Relaxed structures from a DFT study of interstitial Zn in In3AlAs4 (P-43m)

They can include metastable forms and reference structures, such as a clean host or a free molecule. Learned potentials proposed many of the starting structures, and made any amorphous part.

A periodic cell (Al6As24In18Zn, charge +2), relaxed in r2SCAN+rVV10:
49
Lattice="-5.9727 -5.9727 5.9727 -5.9727 5.9727 5.9727 -5.9727 0 -11.9455" pbc="T T T"
As -7.376 1.397 -7.43
In -8.954 -2.873 -5.975
Al -5.968 0.005 -5.951
In -8.953 2.88 -5.972
As -4.534 1.442 -4.552
As -10.517 -4.536 -4.53
As -7.374 -1.42 -4.513
As -10.526 1.4 -4.505
In -8.925 0.009 -2.969
In -2.999 0.005 -2.98
In -11.913 3.052 -3.037
In -11.973 -2.915 -2.92
In -5.907 2.951 -2.93
As -16.481 -1.424 -1.43
As -10.467 -1.424 -1.417
As -4.543 -1.423 -1.433
As -13.364 1.427 -1.431
As -7.394 1.437 -1.417
As -10.529 4.506 -1.377
In -8.933 -2.983 0.022
Zn -14.943 0.013 0.009
Al -11.866 0.009 0.011
Al -5.962 -0.003 -0.001
Al -0.065 0.009 -0.001
In -8.927 2.976 0.029
As -13.371 -1.427 1.432
As -7.382 -1.424 1.431
As -1.463 -1.425 1.425
As -4.529 1.435 1.415
As -7.402 4.576 1.439
As -10.487 1.438 1.455
In -6.02 2.944 2.927
In -5.98 -2.988 2.981
In -8.917 0.009 2.982
In -3.003 0.012 2.975
In -11.924 2.982 2.995
In -14.936 -0.006 3.107
As -7.411 -4.535 4.526
As -10.495 -1.391 4.534
As -4.56 -1.414 4.516
As -7.391 1.447 4.561
As -13.353 1.45 4.559
In -8.973 -2.992 5.945
Al -11.936 0.002 5.974
Al -5.961 0.007 5.961
In -8.972 2.994 5.956
As -7.375 -1.464 7.356
As -10.523 1.451 7.391
In -8.941 -0.004 8.843

A periodic cell (Al6As24In18Zn), relaxed in r2SCAN+rVV10:
49
Lattice="-5.9727 -5.9727 5.9727 -5.9727 5.9727 5.9727 -5.9727 0 -11.9455" pbc="T T T"
As -7.397 1.458 -7.446
In -8.992 -2.951 -5.956
Al -5.908 0.092 -6.044
In -8.948 2.976 -5.968
As -10.594 -4.63 -4.623
As -7.339 -1.335 -4.61
As -4.52 1.485 -4.568
As -13.363 -1.418 -4.548
As -10.523 1.436 -4.548
In -11.923 -2.964 -3.008
Zn -8.959 -3.017 -2.979
In -5.985 -2.965 -2.975
In -14.9 -0.006 -2.954
In -8.956 0.029 -2.993
In -3.016 -0.004 -3.019
In -11.952 2.994 -2.994
As -4.553 -1.417 -1.425
As -10.571 -1.333 -1.37
As -7.395 1.434 -1.429
As -13.399 1.485 -1.406
As -10.505 4.54 -1.444
In -8.923 -2.951 -0.012
Al -5.957 0.017 0.004
In -8.966 2.974 -0.004
Al -12.005 0.092 0.064
As -13.381 -1.429 1.442
As -7.378 -1.41 1.434
As -4.526 1.427 1.429
As -10.515 1.452 1.469
As -7.419 4.504 1.452
In -11.938 -2.978 2.994
In -5.973 -2.998 2.988
In -14.933 0.002 2.984
In -8.959 -0.009 2.994
In -2.984 -0.009 2.982
In -5.973 2.96 2.982
As -7.412 -4.584 4.501
As -4.566 -1.41 4.542
As -7.418 1.434 4.542
As -4.526 4.499 4.517
As -10.468 -1.474 4.557
As -13.296 1.349 4.614
Al -6.042 5.866 5.892
In -8.911 -3.024 5.978
Al -11.874 -0.101 6.047
Al -5.99 0.018 5.967
In -9.009 2.951 5.97
As -10.506 1.388 7.447
As -7.449 4.499 7.389

A periodic cell (Al6As24In18Zn, charge +1, atomic moments summing to 0.6 μB), relaxed in r2SCAN+rVV10:
49
Lattice="-5.9727 -5.9727 5.9727 -5.9727 5.9727 5.9727 -5.9727 0 -11.9455" pbc="T T T"
As -7.374 1.401 -7.422
In -8.953 -2.877 -5.971
Al -5.959 0.009 -5.954
In -8.954 2.889 -5.969
As -10.515 -4.515 -4.521
As -7.377 -1.405 -4.511
As -10.529 1.397 -4.514
As -4.519 1.425 -4.543
In -8.945 0.006 -2.962
In -2.974 -0.006 -2.987
In -11.92 3.05 -3.031
In -11.958 -2.92 -2.935
In -5.927 2.941 -2.943
As -10.487 -1.42 -1.397
As -4.536 -1.416 -1.434
As -7.401 1.425 -1.41
As -13.361 1.457 -1.444
As -10.519 4.535 -1.398
In -8.938 -2.982 0.026
Zn -14.935 0.009 0.006
Al -11.903 0.014 0.016
Al -5.964 -0.003 -0.001
Al -0.027 0.012 -0.007
In -8.947 2.978 0.015
As -7.393 -1.415 1.434
As -1.446 -1.42 1.407
As -4.523 1.418 1.411
As -7.394 4.543 1.427
As -13.366 -1.445 1.451
As -10.503 1.44 1.453
In -5.995 2.935 2.94
In -5.98 -2.979 2.979
In -8.95 -0.003 2.992
In -2.985 0.006 2.973
In -11.923 2.995 2.994
In -14.92 0.011 3.087
As -7.396 -4.533 4.526
As -10.505 -1.426 4.55
As -4.558 -1.405 4.517
As -7.406 1.429 4.549
As -4.537 4.527 4.525
As -13.343 1.459 4.566
In -8.966 2.993 5.95
In -8.957 -2.996 5.96
Al -11.938 -0.008 5.974
Al -5.973 0.008 5.964
As -7.385 -1.441 7.377
As -10.532 1.459 7.382
In -8.954 0.013 8.863

A periodic cell (Al6As24In18Zn, charge +2), relaxed in r2SCAN+rVV10:
49
Lattice="-5.9727 -5.9727 5.9727 -5.9727 5.9727 5.9727 -5.9727 0 -11.9455" pbc="T T T"
As -7.378 1.451 -7.464
In -8.947 2.989 -6.052
In -8.947 -2.969 -6.041
Al -6.02 0.025 -6.009
As -10.497 -4.507 -4.599
As -13.329 -1.408 -4.581
As -7.41 -1.416 -4.592
As -10.471 1.45 -4.598
As -4.506 1.451 -4.565
In -5.918 -2.911 -3.079
In -11.984 2.949 -3.104
In -11.921 -2.974 -3.034
In -14.878 0.009 -3.031
In -8.947 0.017 -3.041
In -2.95 0.002 -2.902
As -10.51 -1.395 -1.495
As -7.35 1.409 -1.499
As -13.343 1.455 -1.46
As -10.484 4.546 -1.466
As -4.531 -1.449 -1.426
Zn -9.014 -5.932 -0.081
Al -11.909 0.028 -0.054
In -8.925 -2.842 -0.045
Al -5.931 0.025 -0.021
In -8.921 2.879 -0.03
As -13.322 -1.449 1.333
As -7.342 -1.397 1.415
As -1.405 -1.38 1.391
As -10.499 1.41 1.433
As -4.507 1.459 1.387
As -7.378 4.571 1.379
In -14.897 -0.002 2.811
In -5.926 -2.975 2.948
In -11.957 -2.898 3.008
In -8.903 0.012 2.971
In -2.975 0.015 2.953
In -5.901 2.972 2.988
As -7.354 -4.502 4.52
As -10.451 -1.412 4.517
As -4.523 -1.407 4.5
As -13.359 1.44 4.494
As -7.371 1.454 4.513
Al -11.845 0.032 5.938
Al -5.939 0.016 5.933
In -8.907 -2.968 5.958
In -8.911 2.99 5.957
As -10.466 1.452 7.383
As -10.481 -1.387 10.468
Al -11.911 0.019 11.902

A periodic cell (Al6As24In18Zn, charge +1, atomic moments summing to 0.5 μB), relaxed in r2SCAN+rVV10:
49
Lattice="-5.9727 -5.9727 5.9727 -5.9727 5.9727 5.9727 -5.9727 0 -11.9455" pbc="T T T"
As -7.427 1.416 -7.403
In -8.968 -2.977 -6.049
Al -5.945 0.037 -6.002
In -8.969 2.986 -5.979
As -10.533 1.444 -4.556
As -10.523 -4.551 -4.549
As -7.399 -1.423 -4.542
As -4.546 1.429 -4.528
In -12.025 -2.982 -2.992
Zn -8.962 -3.01 -2.98
In -2.979 0 -2.983
In -8.956 0.091 -2.989
In -11.958 2.994 -3
As -10.516 -1.418 -1.433
As -4.525 -1.416 -1.413
As -13.371 1.428 -1.447
As -7.383 1.443 -1.418
As -10.527 4.518 -1.418
Al -11.973 0.039 0.028
Al -5.962 0.003 0.004
In -8.947 2.985 0.006
In -8.948 -2.979 0.071
As -13.362 -1.452 1.417
As -7.383 -1.414 1.444
As -1.445 -1.434 1.427
As -10.488 1.414 1.428
As -4.546 1.437 1.427
As -7.409 4.538 1.439
In -11.934 -2.978 2.997
In -5.97 -2.996 2.984
In -14.933 -0.077 2.985
In -8.944 -0.002 3.003
In -3 0 2.967
In -11.86 2.99 2.987
In -5.972 2.986 2.984
As -7.399 -4.545 4.536
As -10.499 -1.436 4.544
As -4.562 -1.411 4.527
As -13.363 1.421 4.542
As -7.397 1.438 4.542
Al -6.006 5.93 5.934
In -8.955 -3.001 5.97
Al -11.909 -0.043 6.01
Al -5.982 0.005 5.967
In -8.961 2.973 5.975
As -7.418 -1.416 7.385
As -10.514 1.426 7.408
In -8.965 -0.002 8.955
As -10.509 -1.436 10.504

A periodic cell (Al6As24In18Zn), relaxed in r2SCAN+rVV10:
49
Lattice="-5.9727 -5.9727 5.9727 -5.9727 5.9727 5.9727 -5.9727 0 -11.9455" pbc="T T T"
In -8.932 -0.011 -8.975
As -7.372 1.405 -7.417
In -8.955 -2.892 -5.98
Al -5.955 0.008 -5.96
In -8.961 2.901 -5.976
As -10.52 -4.482 -4.502
As -7.387 -1.401 -4.517
As -10.539 1.396 -4.533
As -4.494 1.389 -4.534
In -5.944 -2.959 -2.977
In -8.978 -0.009 -2.97
In -2.925 -0.026 -2.99
In -11.908 3.075 -3.041
In -11.967 -2.902 -2.943
In -5.939 2.887 -2.942
As -13.352 1.5 -1.484
As -10.521 -1.409 -1.374
As -4.522 -1.409 -1.436
As -7.425 1.394 -1.401
As -10.5 4.573 -1.421
In -8.959 -2.988 0.018
Al -17.88 0.012 -0.017
Zn -14.923 -0.014 -0.006
Al -11.976 0.019 0.013
Al -5.973 -0.015 -0.003
In -8.975 2.97 -0.003
As -7.422 -1.408 1.43
As -10.541 1.437 1.442
As -4.514 1.383 1.397
As -7.388 4.492 1.41
As -13.353 -1.487 1.476
In -5.993 2.883 2.934
In -5.997 -2.957 2.971
In -9.015 -0.028 2.991
In -14.895 0.032 3.051
As -7.368 -4.533 4.532
As -4.559 -1.398 4.516
As -7.444 1.391 4.53
As -4.558 4.488 4.487
As -10.529 -1.478 4.567
As -13.333 1.468 4.569
In -8.961 2.981 5.947
In -8.942 -3.007 5.974
Al -11.948 -0.026 5.974
Al -5.993 0.006 5.96
As -7.398 4.561 7.343
As -7.413 -1.41 7.393
As -10.557 1.468 7.374
In -8.982 0.039 8.885

A periodic cell (Al6As24In18Zn), relaxed in r2SCAN+rVV10:
49
Lattice="-5.9727 -5.9727 5.9727 -5.9727 5.9727 5.9727 -5.9727 0 -11.9455" pbc="T T T"
In -8.905 -0.023 -8.961
As -10.49 -1.417 -7.424
As -7.367 1.452 -7.448
In -8.956 -2.984 -5.979
Al -5.972 0.004 -6.033
In -8.916 2.966 -5.981
As -10.55 -4.54 -4.602
As -7.384 -1.419 -4.58
As -10.508 1.431 -4.58
As -13.366 4.499 -4.538
In -3.067 0.128 -3.129
In -11.921 -2.957 -3.032
In -14.883 -0.008 -2.969
In -8.931 0.033 -3.037
In -11.896 2.986 -2.985
As -16.432 -1.461 -1.458
As -10.502 -1.386 -1.492
As -4.515 -1.443 -1.489
As -7.383 1.459 -1.476
As -10.472 4.562 -1.45
As -13.355 1.459 -1.44
In -8.946 -2.939 -0.079
Al -5.968 -0.02 -0.092
Al -11.934 0.012 -0.037
In -8.953 2.973 -0.017
As -10.583 -4.436 1.317
As -4.438 1.327 1.305
As -13.387 -1.384 1.395
As -7.397 -1.401 1.37
As -10.499 1.411 1.403
As -7.394 4.525 1.415
In -5.804 2.894 2.847
In -14.95 0.052 2.937
In -11.936 2.978 2.932
In -11.966 -2.92 2.951
In -5.974 -2.913 2.952
In -8.929 0.007 2.973
Zn -7.506 4.45 4.409
As -7.411 -4.486 4.47
As -10.52 -1.4 4.518
As -13.377 1.445 4.5
As -7.383 1.465 4.507
In -8.943 -2.935 5.923
Al -11.988 -0.019 5.938
Al -5.971 0.004 5.928
Al -6.006 5.939 5.895
In -9.057 2.891 6.074
As -7.395 -1.407 7.374
As -10.594 1.338 7.465

A periodic cell (Al12As48In36Zn, charge +2), relaxed in r2SCAN+rVV10:
97
Lattice="5.9727 11.9455 5.9727 5.9727 5.9727 -11.9455 -5.9727 11.9455 -5.9727" pbc="T T T"
As 1.423 19.345 -16.49
In 2.985 17.919 -14.801
As 4.511 13.359 -13.357
As 1.398 16.458 -13.35
As 4.567 19.373 -13.344
As 4.549 25.331 -13.348
Al 5.975 11.956 -11.936
In 2.982 14.93 -11.916
Al 0.001 17.922 -11.932
Al 5.971 17.911 -11.925
In 2.985 20.905 -11.915
Al 5.97 23.87 -11.945
As 4.543 10.511 -10.536
As 1.423 13.349 -10.506
As 7.4 13.383 -10.515
As -1.461 16.503 -10.527
As 4.541 16.488 -10.508
As 1.424 19.342 -10.509
As 7.397 19.346 -10.516
As 4.546 22.463 -10.508
As 7.374 25.293 -10.489
In 0.011 8.953 -8.963
In 8.961 11.975 -8.953
In 5.972 14.935 -8.954
In 0.043 14.996 -9.016
In 2.982 17.916 -8.956
In 8.936 17.918 -8.955
In 0.004 20.906 -8.956
In 5.966 20.896 -8.959
In 2.981 23.89 -8.964
In 8.955 23.863 -8.957
In 5.951 26.87 -8.958
In 5.927 9.027 -8.89
In 3.006 11.945 -8.95
As 4.543 7.381 -7.406
As 1.444 10.502 -7.413
As 7.431 10.533 -7.383
As -1.431 13.369 -7.396
As 4.555 13.371 -7.4
As 1.427 16.484 -7.381
As 7.393 16.491 -7.398
As 4.541 19.338 -7.405
As 10.499 19.354 -7.412
As 1.429 22.464 -7.405
As 7.393 22.454 -7.4
As 4.537 25.311 -7.402
In 3.007 8.966 -5.972
Zn -2.998 11.945 -5.97
Al 0.082 11.94 -5.968
Al 5.975 11.948 -5.965
In 3.004 14.925 -5.973
In 8.936 14.935 -5.971
In -2.987 15.061 -5.969
Al -0.003 17.929 -5.978
Al 5.966 17.914 -5.974
Al 11.862 17.913 -5.975
In 2.984 20.901 -6
In 8.942 20.897 -5.974
Al 5.972 23.888 -5.987
As 1.422 7.411 -4.568
As 1.453 19.336 -4.557
As 4.566 22.433 -4.57
As -1.432 10.515 -4.545
As 4.554 10.516 -4.542
As 1.443 13.383 -4.534
As 7.399 13.372 -4.541
As -1.403 16.516 -4.513
As 4.549 16.484 -4.549
As 10.498 16.478 -4.534
As 7.394 19.342 -4.55
In -0.055 20.842 -3.055
In 2.985 23.891 -3.116
In 2.983 6.003 -2.985
In 3.004 11.946 -2.99
In 0.015 14.931 -2.979
In 5.969 14.926 -2.99
In 2.985 17.891 -2.995
In 8.941 17.919 -2.993
In 0.046 8.898 -2.916
As 1.399 4.567 -1.456
As 4.567 19.316 -1.457
As 4.543 7.411 -1.426
As 1.431 10.536 -1.427
As 4.545 13.374 -1.429
As 1.433 16.486 -1.422
As 7.395 16.488 -1.435
As 1.427 22.46 -1.431
In 2.985 8.962 0.003
Al 5.971 11.94 -0.017
In 2.983 14.919 -0.003
In 8.956 14.933 -0.026
Al 5.973 17.897 0.001
In 2.985 20.771 -0.002
As 4.539 10.539 1.43
As 7.374 13.4 1.403
As 4.536 16.483 1.42
In 5.953 14.931 2.981

A periodic cell (Al12As48In36Zn), relaxed in r2SCAN+rVV10:
97
Lattice="5.9727 11.9455 5.9727 5.9727 5.9727 -11.9455 -5.9727 11.9455 -5.9727" pbc="T T T"
In 0.003 14.935 -14.934
Zn 2.984 20.899 -14.93
As 1.427 16.501 -13.374
In 2.992 8.96 -11.947
Al 0.013 11.958 -11.945
In -2.982 14.934 -11.947
In 2.99 14.941 -11.948
Al 0.002 17.928 -11.945
In 2.994 20.92 -11.949
As 4.548 10.525 -10.519
As 1.436 13.383 -10.519
As -1.426 16.494 -10.523
As 4.562 16.459 -10.498
As 1.435 19.36 -10.529
As 4.551 22.473 -10.517
In 2.99 5.979 -8.963
In 0.002 8.962 -8.959
In 5.978 8.969 -8.961
In 2.985 11.949 -8.957
In -2.987 11.954 -8.959
In -0.001 14.938 -8.964
In 3.016 17.935 -8.984
In 5.983 20.912 -8.958
In 2.988 23.9 -8.957
In 5.978 14.913 -8.936
As 4.549 7.409 -7.404
As 1.425 10.521 -7.401
As -1.43 13.384 -7.397
As 4.508 13.398 -7.387
As 1.453 16.507 -7.446
As 7.401 16.492 -7.399
As 4.555 19.358 -7.404
As 1.435 22.471 -7.4
As 7.407 22.47 -7.398
As 4.552 25.324 -7.401
As 7.324 10.608 -7.324
Al 0.08 17.995 -6.06
Al 0.002 5.985 -5.964
In -2.985 8.962 -5.973
In 2.983 8.964 -5.975
Al 0.001 11.954 -5.975
In -2.988 14.943 -5.971
In 8.934 14.91 -5.977
In 2.966 14.964 -5.968
Al 5.976 17.924 -5.973
In 3.018 20.936 -5.975
Al 5.891 12.022 -5.895
As -4.623 13.297 -4.625
As -1.348 16.58 -4.627
As 1.468 19.368 -4.566
As 1.427 7.41 -4.539
As -1.426 10.528 -4.549
As 4.502 10.536 -4.525
As 1.419 13.386 -4.543
As 7.385 13.397 -4.507
As 4.549 16.499 -4.542
As 10.487 16.458 -4.548
As 7.404 19.352 -4.545
As 4.565 22.485 -4.539
In 0 2.987 -2.986
In -2.982 5.977 -2.985
In 2.991 5.977 -2.992
In 0 8.968 -2.985
In 5.981 8.994 -3.011
In -2.985 11.949 -2.988
In 2.965 11.962 -2.962
In -0.003 14.946 -2.986
In 5.974 14.964 -2.959
In 2.991 17.926 -2.989
In 0 20.883 -3.016
As 4.561 7.427 -1.47
As 1.429 22.43 -1.463
As 1.428 4.553 -1.429
As -1.427 7.408 -1.429
As 1.452 10.487 -1.415
As -1.348 13.303 -1.353
As 4.545 13.386 -1.422
As 1.43 16.499 -1.427
As 7.41 16.512 -1.411
As -1.426 19.345 -1.43
As 4.547 19.351 -1.426
Al -0.001 5.979 -0.003
In 3.014 8.94 0.001
Al 5.976 11.951 -0.001
In 2.989 14.939 0.005
Al 0.006 17.925 0.001
Al 0.073 11.874 0.069
As 1.429 7.399 1.426
As 4.55 10.52 1.424
As 1.448 13.379 1.445
As 7.403 13.38 1.428
As 4.549 16.497 1.43
As 1.433 19.35 1.43
In 2.988 5.98 2.983
In 2.988 11.941 2.985
As 4.532 13.372 4.529
Al 5.905 11.857 5.9

A periodic cell (Al12As48In36Zn, charge +1, atomic moments summing to 0.6 μB), relaxed in r2SCAN+rVV10:
97
Lattice="5.9727 11.9455 5.9727 5.9727 5.9727 -11.9455 -5.9727 11.9455 -5.9727" pbc="T T T"
As 1.421 19.37 -16.468
In 2.986 17.922 -14.819
As 4.532 13.358 -13.356
As 4.54 25.319 -13.361
As 1.404 16.472 -13.343
As 4.564 19.373 -13.342
In 2.982 8.96 -11.941
Al 5.968 11.953 -11.926
In 2.992 14.929 -11.93
Al -0.008 17.935 -11.938
Al 5.979 17.916 -11.929
In 2.979 20.914 -11.925
Al 5.964 23.877 -11.946
As 4.537 10.521 -10.517
As 1.427 13.367 -10.521
As 7.4 13.384 -10.514
As -1.443 16.51 -10.533
As 4.543 16.492 -10.513
As 1.424 19.348 -10.511
As 4.543 22.465 -10.509
As 7.377 25.295 -10.493
In 2.98 5.98 -8.96
In 0.012 8.961 -8.962
In 2.99 11.955 -8.957
In 5.971 14.937 -8.954
In 0.035 14.986 -9.012
In 2.99 17.926 -8.958
In 8.953 17.917 -8.959
In 5.974 20.905 -8.96
In 2.983 23.895 -8.959
In 8.962 23.877 -8.951
In 5.961 26.88 -8.956
In 5.934 9.017 -8.9
In 8.948 11.963 -8.948
As 4.533 7.403 -7.397
As 1.436 10.517 -7.405
As 7.408 10.539 -7.375
As -1.425 13.395 -7.416
As 4.547 13.374 -7.4
As 1.434 16.495 -7.4
As 7.4 16.494 -7.399
As 4.551 19.347 -7.405
As 10.51 19.354 -7.406
As 1.425 22.466 -7.403
As 7.402 22.457 -7.401
As 4.542 25.319 -7.401
Al 0.008 5.961 -5.971
In 2.988 8.965 -5.964
Zn -2.995 11.949 -5.97
Al 0.041 11.947 -5.969
Al 5.971 11.96 -5.959
In 2.992 14.933 -5.979
In 8.95 14.937 -5.972
In -2.988 15.046 -5.972
Al 0.003 17.925 -5.989
Al 5.971 17.918 -5.974
Al 11.905 17.921 -5.974
In 2.985 20.901 -5.994
Al 5.981 23.894 -5.987
As 1.426 7.4 -4.55
As 4.548 16.486 -4.551
As 1.442 19.332 -4.566
As 4.566 22.444 -4.572
As -1.425 10.5 -4.523
As 4.545 10.522 -4.545
As 1.434 13.384 -4.54
As 7.401 13.383 -4.536
As -1.409 16.524 -4.521
As 10.511 16.491 -4.539
As 7.399 19.345 -4.548
In 2.986 23.896 -3.096
In 2.991 5.991 -2.991
In 5.969 8.965 -2.986
In 2.989 11.945 -2.987
In 0.006 14.936 -2.984
In 5.97 14.935 -2.986
In 2.984 17.902 -3
In -0.04 20.851 -3.042
In 0.036 8.911 -2.929
As 4.567 19.321 -1.454
As 1.403 4.578 -1.448
As 4.541 7.411 -1.427
As 1.43 10.529 -1.422
As 4.539 13.378 -1.433
As 1.43 16.491 -1.426
As 7.401 16.493 -1.434
As 1.423 22.444 -1.45
In 2.984 8.965 0.001
Al 5.963 11.944 -0.015
In 2.986 14.929 0.001
In 8.962 14.942 -0.017
In 2.987 20.795 -0.001
As 4.54 10.527 1.423
As 1.431 13.376 1.432
As 7.377 13.399 1.399
As 4.544 16.492 1.426
In 5.964 14.936 2.986

A periodic cell (Al6As24In18Zn, charge +2), relaxed in HSE06:
49
Lattice="-5.9727 -5.9727 5.9727 -5.9727 5.9727 5.9727 -5.9727 0 -11.9455" pbc="T T T"
As -7.379 1.398 -7.429
In -8.953 -2.868 -5.971
In -8.952 2.874 -5.969
Al -5.964 0.009 -5.949
As -10.518 -4.538 -4.53
As -7.375 -1.416 -4.512
As -10.524 1.399 -4.507
As -4.532 1.446 -4.548
In -8.928 0.006 -2.968
In -3 0 -2.982
In -11.903 3.053 -3.041
In -11.978 -2.914 -2.919
In -5.907 2.943 -2.922
As -16.481 -1.428 -1.427
As -10.468 -1.428 -1.419
As -4.544 -1.423 -1.433
As -13.363 1.43 -1.433
As -7.401 1.437 -1.414
As -10.526 4.514 -1.383
In -8.932 -2.982 0.024
Zn -14.939 0.012 0.008
Al -11.859 0.011 0.011
Al -5.964 -0.002 0.001
Al -0.073 0.011 -0.003
In -8.933 2.979 0.027
As -13.367 -1.428 1.431
As -7.386 -1.424 1.435
As -1.461 -1.432 1.426
As -4.527 1.437 1.416
As -7.402 4.572 1.437
As -10.485 1.442 1.456
In -6.023 2.939 2.923
In -5.977 -2.986 2.981
In -8.925 0.002 2.984
In -3 0.007 2.971
In -11.922 2.985 2.994
In -14.93 -0.004 3.111
As -7.414 -4.531 4.52
As -10.498 -1.399 4.537
As -4.555 -1.413 4.517
As -7.394 1.445 4.555
As -13.352 1.454 4.558
In -8.969 -2.992 5.946
In -8.971 2.992 5.95
Al -11.936 0.003 5.974
Al -5.964 0.008 5.96
As -7.379 -1.46 7.363
As -10.521 1.455 7.39
In -8.946 -0.003 8.84

A periodic cell (Al6As24In18Zn, charge +1, net moment 1 μB), relaxed in HSE06:
49
Lattice="-5.9727 -5.9727 5.9727 -5.9727 5.9727 5.9727 -5.9727 0 -11.9455" pbc="T T T"
As -7.378 1.402 -7.421
In -8.952 -2.872 -5.972
Al -5.957 0.011 -5.953
In -8.953 2.886 -5.97
As -10.516 -4.51 -4.516
As -7.379 -1.404 -4.511
As -10.524 1.398 -4.517
As -4.515 1.426 -4.538
In -5.951 -2.974 -2.977
In -8.948 0.002 -2.96
In -2.97 -0.011 -2.987
In -11.905 3.054 -3.036
In -11.97 -2.916 -2.93
In -5.921 2.93 -2.932
As -13.358 1.463 -1.451
As -10.491 -1.422 -1.4
As -4.534 -1.418 -1.435
As -7.406 1.424 -1.407
As -10.515 4.538 -1.398
In -8.941 -2.981 0.026
Zn -14.932 0.006 0.005
Al -11.901 0.017 0.016
Al -5.965 -0.005 0.002
Al -0.031 0.015 -0.009
In -8.948 2.978 0.016
As -7.396 -1.418 1.437
As -1.442 -1.424 1.408
As -4.521 1.42 1.41
As -7.395 4.541 1.425
As -13.359 -1.451 1.455
As -10.503 1.445 1.456
In -6.004 2.927 2.932
In -5.977 -2.973 2.979
In -8.957 -0.009 2.992
In -2.982 0.002 2.969
In -14.917 0.009 3.09
As -7.396 -4.528 4.52
As -4.553 -1.402 4.518
As -7.411 1.428 4.544
As -4.544 4.521 4.521
As -10.506 -1.43 4.553
As -13.346 1.462 4.564
In -8.963 2.992 5.948
In -8.954 -2.997 5.958
Al -11.939 -0.005 5.975
Al -5.977 0.01 5.963
As -7.391 -1.439 7.379
As -10.529 1.462 7.384
In -8.958 0.012 8.86

A periodic cell (Al6As24In18Zn), relaxed in HSE06:
49
Lattice="-5.9727 -5.9727 5.9727 -5.9727 5.9727 5.9727 -5.9727 0 -11.9455" pbc="T T T"
As -7.402 1.458 -7.444
In -8.99 -2.958 -5.969
Al -5.912 0.089 -6.042
In -8.951 2.98 -5.973
As -10.595 -4.63 -4.623
As -7.342 -1.338 -4.609
As -4.519 1.479 -4.562
As -13.366 -1.417 -4.549
As -10.521 1.443 -4.544
In -11.933 -2.967 -3.008
Zn -8.961 -3.016 -2.98
In -5.977 -2.964 -2.973
In -14.906 -0.011 -2.955
In -8.956 0.036 -2.99
In -3.011 -0.01 -3.019
In -11.954 2.997 -2.992
As -4.55 -1.417 -1.424
As -10.572 -1.335 -1.368
As -7.394 1.443 -1.43
As -13.397 1.478 -1.413
As -10.504 4.54 -1.444
In -8.925 -2.957 -0.003
Al -5.961 0.016 0.004
In -8.964 2.98 -0.003
Al -12.003 0.092 0.067
As -13.383 -1.431 1.441
As -7.38 -1.414 1.438
As -4.526 1.428 1.428
As -10.512 1.457 1.47
As -7.412 4.501 1.454
In -11.936 -2.974 2.989
In -5.97 -3 2.987
In -14.932 -0.008 2.983
In -8.96 -0.01 2.995
In -2.984 -0.01 2.978
In -5.972 2.955 2.982
As -7.418 -4.577 4.499
As -4.563 -1.412 4.538
As -7.417 1.431 4.541
As -4.532 4.498 4.516
As -10.47 -1.473 4.557
As -13.294 1.348 4.615
Al -6.046 5.872 5.891
In -8.915 -3.021 5.977
Al -5.985 0.018 5.968
In -9.002 2.953 5.968
Al -11.871 -0.096 6.051
As -10.498 1.396 7.446
As -7.447 4.5 7.389

A periodic cell (Al6As24In18Zn, charge +2), relaxed in DD-RSH-CAM:
49
Lattice="-5.9727 -5.9727 5.9727 -5.9727 5.9727 5.9727 -5.9727 0 -11.9455" pbc="T T T"
As -7.376 1.394 -7.427
In -8.953 -2.866 -5.971
In -8.952 2.871 -5.97
Al -5.964 0.009 -5.949
As -4.534 1.443 -4.551
As -10.524 -4.535 -4.527
As -7.371 -1.413 -4.514
As -10.527 1.395 -4.509
In -8.928 0.006 -2.968
In -3 0 -2.982
In -11.902 3.054 -3.042
In -11.978 -2.914 -2.918
In -5.906 2.942 -2.921
As -10.47 -1.425 -1.415
As -4.547 -1.42 -1.43
As -13.356 1.432 -1.435
As -7.398 1.434 -1.411
As -10.53 4.515 -1.379
In -8.931 -2.982 0.024
Zn -14.938 0.012 0.008
Al -11.859 0.011 0.011
Al -5.964 -0.002 0.001
Al -0.073 0.011 -0.003
In -8.932 2.979 0.027
As -13.36 -1.431 1.434
As -7.382 -1.421 1.432
As -1.459 -1.429 1.423
As -4.529 1.435 1.413
As -7.399 4.575 1.434
As -10.488 1.439 1.453
In -6.024 2.939 2.922
In -5.978 -2.986 2.981
In -8.924 0.002 2.984
In -3.001 0.008 2.971
In -11.922 2.985 2.994
In -14.93 -0.005 3.113
As -7.411 -4.534 4.522
As -10.5 -1.395 4.54
As -4.559 -1.41 4.519
As -4.542 4.542 4.543
As -7.391 1.443 4.558
As -13.348 1.452 4.562
In -8.97 -2.992 5.945
In -8.972 2.992 5.949
Al -11.936 0.003 5.974
Al -5.964 0.008 5.96
As -7.375 -1.458 7.358
As -10.524 1.453 7.386
In -8.946 -0.004 8.838

A periodic cell (Al6As24In18Zn, charge +1, net moment 1 μB), relaxed in DD-RSH-CAM:
49
Lattice="-5.9727 -5.9727 5.9727 -5.9727 5.9727 5.9727 -5.9727 0 -11.9455" pbc="T T T"
As -7.374 1.398 -7.42
In -8.952 -2.869 -5.972
Al -5.957 0.012 -5.953
In -8.953 2.882 -5.97
As -10.521 -4.51 -4.516
As -7.375 -1.4 -4.513
As -10.529 1.394 -4.518
As -4.517 1.423 -4.541
In -5.95 -2.974 -2.977
In -8.948 0.002 -2.959
In -2.969 -0.011 -2.987
In -11.904 3.057 -3.037
In -11.971 -2.913 -2.929
In -5.919 2.928 -2.931
As -13.353 1.463 -1.451
As -10.493 -1.419 -1.395
As -4.537 -1.414 -1.432
As -7.404 1.422 -1.404
As -10.518 4.54 -1.394
In -8.94 -2.981 0.027
Zn -14.932 0.006 0.005
Al -11.9 0.017 0.017
Al -5.965 -0.004 0.001
Al -0.031 0.015 -0.009
In -8.948 2.977 0.017
As -7.393 -1.413 1.434
As -1.44 -1.421 1.404
As -4.523 1.417 1.406
As -7.392 4.543 1.423
As -13.354 -1.452 1.455
As -10.506 1.442 1.454
In -6.006 2.924 2.93
In -5.978 -2.973 2.978
In -8.957 -0.009 2.991
In -2.981 0.002 2.968
In -14.916 0.009 3.093
As -7.393 -4.531 4.523
As -4.558 -1.398 4.519
As -7.41 1.425 4.547
As -4.55 4.521 4.521
As -10.509 -1.427 4.555
As -13.341 1.461 4.568
In -8.963 2.992 5.947
In -8.955 -2.997 5.957
Al -11.939 -0.006 5.975
Al -5.977 0.01 5.962
As -7.388 -1.437 7.374
As -10.534 1.462 7.38
In -8.959 0.012 8.856
